Relaxed crystal structures

NiHfO3 (R-3), relaxed in r2SCAN+U:
{"group": "R-3", "cell": {"a": 5.296, "c": 13.97}, "sites": [["Ni", "6c", 0, 0, 0.3507], ["Hf", "6c", 0, 0, 0.1427], ["O", "18f", 0.3023, 0.0037, 0.2491]]}

CuNi3O4 (I4/mmm), relaxed in r2SCAN+U:
{"group": "I4/mmm", "cell": {"a": 4.183, "c": 8.385}, "sites": [["Cu", "2a", 0, 0, 0], ["Ni", "2b", 0, 0, 0.5], ["Ni", "4d", 0, 0.5, 0.25], ["O", "4c", 0, 0.5, 0], ["O", "4e", 0, 0, 0.2531]]}

Zn3NiO4 (Cmc21), relaxed in r2SCAN+U:
{"group": "Cmc2_1", "cell": {"a": 6.408, "b": 11.478, "c": 5.128}, "sites": [["Zn", "4a", 0, 0.1633, 0], ["Zn", "8b", 0.2432, 0.4189, 0.0032], ["Ni", "4a", 0, 0.3245, 0.4959], ["O", "4a", 0, 0.159, 0.3867], ["O", "4a", 0, 0.3282, 0.8835], ["O", "8b", 0.2436, 0.4182, 0.3903]]}
